Relaxed structures from a DFT study of ScBr3 (R-3)

They can include metastable forms and reference structures, such as a clean host or a free molecule. Learned potentials proposed many of the starting structures, and made any amorphous part.

A crystal (ScBr3), relaxed in rev-vdW-DF2:
{"group": "R-3", "cell": {"a": 6.676, "c": 18.89}, "sites": [["Br", "18f", 0.0006, 0.3511, 0.9192], ["Sc", "6c", 0, 0, 0.3336]]}

A crystal (ScBr3), relaxed in rev-vdW-DF2:
{"group": "C2/m", "cell": {"a": 6.683, "b": 11.559, "c": 6.722, "beta": 109.22}, "sites": [["Br", "4i", 0.2271, 0, 0.2434], ["Br", "8j", 0.2457, 0.1751, 0.7607], ["Sc", "4g", 0, 0.1665, 0]]}
